Relaxed structures: P41212 Ti5Si4(001) on I4/mmm Ba2HfS4(001)

1 cell of Ti5Si4(001) on 2 of Ba2HfS4(001), with [010] along [1-10]; the film is strained by +4.2% and +4.2% in the plane and −1.8% along its normal. The learned potential PET-MAD placed the film on the substrate, for up to three pairs of terminations. DFT then relaxed up to 6 Å on each side of the interface, with the rest of the substrate held and the rest of the film rigid, and the same atoms of each slab alone.

The interface (12 Ba, 6 Hf, 24 S, 16 Si and 20 Ti atoms), relaxed in r2SCAN+rVV10:
78
Lattice="4.9221 4.9221 0 -4.9221 4.9221 0 0 0 48" pbc="T T F"
S -0.003 4.919 6.955
S 4.919 4.919 6.955
Ba -2.458 2.459 7.373
Ba -2.458 7.381 7.373
S 0.004 2.459 9.514
Hf -4.921 4.92 9.474
S -2.46 4.919 9.514
Hf 0.001 4.92 9.474
S 2.462 4.919 9.514
S 0.004 7.381 9.514
Ba -2.461 2.461 11.748
Ba 2.461 2.461 11.748
S 0 0 12.067
S 0 4.922 12.067
S -2.461 2.461 14.822
S 2.461 2.461 14.822
Ba 0 0 15.141
Ba 0 4.922 15.141
Hf -2.461 2.461 17.379
S 0 2.461 17.379
Hf 2.461 2.461 17.379
S -2.461 4.922 17.379
S 2.461 4.922 17.379
S 0 7.383 17.379
Ba 0 0 19.617
Ba 0 4.922 19.617
S -2.461 2.461 19.935
S 2.461 2.461 19.935
S 0 0 22.691
S 0 4.922 22.691
Ba -2.461 2.461 23.009
Ba 2.461 2.461 23.009
S 0.001 2.462 25.25
Hf -0.001 4.913 25.169
S 2.461 4.937 25.225
Hf -0.01 0.015 25.263
S -2.469 4.912 25.303
S -0.011 7.389 25.304
Ba -2.408 7.341 27.554
Ba 2.366 7.313 27.615
S 0.076 4.861 27.697
S -0.083 0.103 27.891
Ti -0.038 4.17 29.906
Ti -0.117 0.706 30.3
Si -2.184 5.438 30.459
Si 2.089 5.475 30.765
Ti 2.297 2.948 31.238
Ti -2.567 3.022 31.344
Si -0.121 8.498 31.865
Si -0.101 2.64 31.993
Ti -0.099 5.472 32.371
Ti -3.345 5.513 32.772
Ti 3.386 5.552 33.209
Si -1.61 7.473 33.521
Si -1.589 3.53 33.734
Ti 0.867 8.048 34.217
Ti 0.909 3.071 34.32
Si 1.304 5.532 34.798
Si 0.36 0.614 35.02
Ti -1.614 5.564 35.383
Ti 3.314 3.812 35.77
Ti -1.623 2.098 36.149
Si 0.369 7.035 36.496
Si 1.288 2.104 36.734
Ti 0.912 4.557 37.214
Ti -4.041 4.52 37.274
Si -1.599 4.107 37.825
Si 3.307 5.112 37.987
Ti -1.496 7.034 38.291
Ti 1.592 7.04 38.721
Ti -0.128 2.136 39.23
Si -0.095 4.963 39.537
Si -0.098 9.125 39.614
Ti -2.573 4.541 40.219
Ti 2.309 4.631 40.289
Si -2.773 7.04 40.646
Ti -0.183 7.027 40.957
Si 2.527 7.058 41.091

The strained slab of P41212 Ti5Si4(001) alone (16 Si and 20 Ti atoms), relaxed in r2SCAN+rVV10:
36
Lattice="4.9221 4.9221 0 -4.9221 4.9221 0 0 0 25.6" pbc="T T F"
Ti -0.077 4.116 7.21
Si -2.236 5.435 7.638
Ti -0.182 0.735 7.822
Si 2.058 5.477 7.962
Ti 2.292 2.952 8.476
Ti -2.577 3.03 8.585
Si -0.127 8.452 9.165
Si -0.1 2.715 9.304
Ti -0.106 5.452 9.6
Ti -3.355 5.52 10.029
Ti 3.384 5.574 10.469
Si -1.629 7.462 10.789
Si -1.614 3.538 11.01
Ti 0.854 8.044 11.502
Ti 0.899 3.079 11.61
Si 1.295 5.535 12.064
Si 0.355 0.615 12.289
Ti -1.624 5.564 12.656
Ti 3.305 3.811 13.042
Ti -1.632 2.098 13.421
Si 0.36 7.035 13.769
Si 1.278 2.103 14.007
Ti -4.051 4.52 14.546
Ti 0.902 4.557 14.486
Si -1.609 4.107 15.098
Si 3.297 5.112 15.259
Ti -1.505 7.033 15.564
Ti 1.582 7.04 15.994
Ti -0.138 2.136 16.502
Si -0.105 4.963 16.809
Si -0.108 9.125 16.887
Ti -2.583 4.541 17.491
Ti 2.299 4.63 17.561
Si -2.782 7.04 17.919
Ti -0.193 7.027 18.23
Si 2.518 7.058 18.363

The interface (12 Ba, 6 Hf, 24 S, 16 Si and 20 Ti atoms), relaxed in r2SCAN+rVV10:
78
Lattice="4.9221 4.9221 0 -4.9221 4.9221 0 0 0 48" pbc="T T F"
S -0.003 4.919 7.024
S 4.919 4.919 7.024
Ba -2.458 2.459 7.443
Ba -2.458 7.381 7.443
Hf -4.921 4.92 9.543
Hf 0.001 4.92 9.543
S 0.004 2.459 9.583
S -2.46 4.919 9.583
S 2.462 4.919 9.583
S 0.004 7.381 9.583
Ba -2.461 2.461 11.817
Ba 2.461 2.461 11.817
S 0 0 12.136
S 0 4.922 12.136
S -2.461 2.461 14.892
S 2.461 2.461 14.892
Ba 0 0 15.21
Ba 0 4.922 15.21
Hf -2.461 2.461 17.448
S 0 2.461 17.448
Hf 2.461 2.461 17.448
S -2.461 4.922 17.448
S 2.461 4.922 17.448
S 0 7.383 17.448
Ba 0 0 19.686
Ba 0 4.922 19.686
S -2.461 2.461 20.005
S 2.461 2.461 20.005
S 0 0 22.76
S 0 4.922 22.76
Ba -2.461 2.461 23.079
Ba 2.461 2.461 23.079
Hf -0.022 4.922 25.119
S 0.006 2.502 25.436
S -2.439 4.916 25.427
S 2.418 4.902 25.353
Hf 4.906 4.919 25.385
S 0.003 7.344 25.469
Ba 2.469 2.513 27.703
Ba 2.506 7.278 27.651
S 4.856 4.967 27.85
S 1.4 4.912 29.379
Si -1.964 4.83 29.646
Ti -4.645 4.663 30.162
Ti 0.087 6.58 30.387
Ti -0.036 3.559 30.948
Si 3.229 3.251 31.093
Si -2.73 3.211 31.194
Ti 2.558 5.656 31.674
Ti -2.328 5.779 31.943
Si 0.127 1.308 32.312
Si 0.162 5.375 32.638
Ti 0.225 8.254 32.968
Ti 1.821 3.327 33.262
Ti -1.332 3.301 33.683
Si 3.557 5.297 34.047
Si -1.347 6.28 34.329
Ti -3.816 5.865 34.746
Ti 1.177 5.844 34.867
Si -3.358 3.373 35.344
Si 0.606 3.368 35.546
Ti -1.346 8.328 35.919
Ti -1.341 1.662 36.301
Ti -1.365 4.843 36.7
Si -4.269 4.877 37.061
Si 1.549 4.872 37.232
Ti 1.123 2.355 37.844
Ti 1.163 7.334 37.766
Si -1.344 6.879 38.361
Si -1.354 2.942 38.546
Ti 3.65 4.874 38.794
Ti -3.021 4.887 39.336
Ti 0.165 4.937 39.546
Si 0.1 7.821 40.118
Si 0.092 1.915 40.216
Ti 2.477 7.28 40.737
Ti -2.411 7.391 40.656
Si 2.271 4.874 41.01

The strained slab of P41212 Ti5Si4(001) alone (16 Si and 20 Ti atoms), relaxed in r2SCAN+rVV10:
36
Lattice="4.9221 4.9221 0 -4.9221 4.9221 0 0 0 25.6" pbc="T T F"
Si -2.043 4.839 7.107
Ti -4.645 4.679 7.783
Ti 0.045 6.57 7.837
Si 3.116 3.308 8.451
Ti -0.089 3.584 8.499
Si -2.745 3.218 8.738
Ti 2.525 5.678 9.246
Ti -2.375 5.79 9.45
Si 0.091 1.334 9.841
Si 0.128 5.44 10.106
Ti 0.156 8.263 10.416
Ti 1.784 3.357 10.754
Ti -1.364 3.347 11.2
Si 3.526 5.307 11.562
Si -1.378 6.298 11.819
Ti -3.843 5.887 12.253
Ti 1.143 5.856 12.359
Si 1.525 8.311 12.844
Si 0.568 3.384 13.047
Ti -1.385 8.343 13.419
Ti -1.38 1.678 13.802
Ti -1.403 4.859 14.2
Si -4.307 4.893 14.562
Si 1.511 4.888 14.733
Ti 1.084 2.371 15.345
Ti 1.125 7.35 15.267
Si -1.382 6.895 15.861
Si -1.392 2.958 16.047
Ti 3.612 4.89 16.295
Ti -3.06 4.903 16.837
Ti 0.127 4.953 17.047
Si 0.062 7.837 17.619
Si 0.054 1.931 17.717
Ti 2.472 2.485 18.157
Ti 2.439 7.296 18.238
Si 2.232 4.89 18.511

The interface (12 Ba, 6 Hf, 24 S, 16 Si and 20 Ti atoms), relaxed in r2SCAN+rVV10:
78
Lattice="4.9221 4.9221 0 -4.9221 4.9221 0 0 0 48" pbc="T T F"
S -0.003 4.919 7.166
S 4.919 4.919 7.166
Ba -2.458 2.459 7.585
Ba -2.458 7.381 7.585
S 0.004 2.459 9.726
Hf -4.921 4.92 9.685
S -2.46 4.919 9.725
Hf 0.001 4.92 9.685
S 2.462 4.919 9.725
S 0.004 7.381 9.726
Ba -2.461 2.461 11.96
Ba 2.461 2.461 11.96
S 0 0 12.278
S 0 4.922 12.278
S -2.461 2.461 15.034
S 2.461 2.461 15.034
Ba 0 0 15.353
Ba 0 4.922 15.353
Hf -2.461 2.461 17.59
S 0 2.461 17.59
Hf 2.461 2.461 17.59
S -2.461 4.922 17.59
S 2.461 4.922 17.59
S 0 7.383 17.59
Ba 0 0 19.828
Ba 0 4.922 19.828
S -2.461 2.461 20.147
S 2.461 2.461 20.147
S 0 0 22.903
S 0 4.922 22.903
Ba -2.461 2.461 23.221
Ba 2.461 2.461 23.221
Hf 0.008 0.018 25.407
Hf -0.007 4.899 25.437
S -0.041 2.458 25.453
S -2.462 4.909 25.511
S 2.472 4.924 25.476
S -0.056 7.38 25.494
Ba 2.255 7.309 27.57
Ba 2.471 2.535 27.761
S 0.198 4.785 28.064
S -4.686 5.06 28.097
Si 3.602 4.863 29.819
Ti -1.02 3.654 29.896
Ti -3.734 5.352 30.448
Ti 1.217 5.37 30.49
Si -1.296 5.959 30.512
Si 1.736 7.851 31.134
Si 0.922 2.918 31.272
Ti -1.169 8.024 31.744
Ti -1.148 1.303 31.971
Ti -1.161 4.319 32.55
Si -4.084 4.473 32.831
Si 1.758 4.477 32.984
Ti 1.386 6.923 33.52
Ti 1.34 1.955 33.585
Si -1.117 6.495 34.099
Si -1.115 2.435 34.312
Ti 3.804 4.479 34.639
Ti -2.844 4.466 35.063
Ti 0.359 4.481 35.438
Si 0.378 7.412 35.81
Si 0.368 1.56 36.019
Ti -2.104 6.87 36.475
Ti 2.786 6.917 36.585
Si 2.391 4.47 37.078
Si -1.561 4.484 37.292
Ti 0.396 9.318 37.636
Ti 0.388 6.187 38.053
Ti 0.441 2.992 38.461
Si -1.683 7.863 38.77
Si -2.52 2.959 38.929
Ti 2.896 5.409 39.492
Ti -1.978 5.486 39.599
Si 0.459 0.821 40.075
Ti 0.271 7.991 40.282
Si 0.495 5.077 40.401
Ti 1.857 2.945 40.861

The strained slab of P41212 Ti5Si4(001) alone (16 Si and 20 Ti atoms), relaxed in r2SCAN+rVV10:
36
Lattice="4.9221 4.9221 0 -4.9221 4.9221 0 0 0 25.6" pbc="T T F"
Si 3.857 5.267 7.149
Ti -1.042 3.013 7.337
Si -1.055 5.593 7.659
Ti -3.583 5.475 8.004
Ti 1.464 5.431 8.068
Si 1.768 7.89 8.687
Si 1.037 2.965 8.784
Ti -1.108 7.895 9.083
Ti -1.082 1.3 9.579
Ti -1.025 4.334 10.069
Si -4.072 4.471 10.322
Si 1.851 4.454 10.496
Ti 1.443 6.901 11.046
Ti 1.402 1.94 11.112
Si -1.062 6.495 11.563
Si -1.064 2.469 11.835
Ti 3.863 4.466 12.156
Ti -2.792 4.461 12.567
Ti 0.411 4.475 12.942
Si 0.43 7.407 13.314
Si 0.42 1.555 13.523
Ti -2.052 6.865 13.979
Ti 2.838 6.912 14.089
Si 2.444 4.464 14.582
Si -1.509 4.479 14.796
Ti 0.448 9.313 15.141
Ti 0.441 6.182 15.557
Ti 0.494 2.987 15.965
Si -1.631 7.858 16.274
Si -2.468 2.954 16.434
Ti 2.948 5.403 16.997
Ti -1.925 5.481 17.104
Si 0.512 0.816 17.58
Ti 0.323 7.986 17.786
Si 0.547 5.072 17.905
Ti 1.909 2.94 18.366
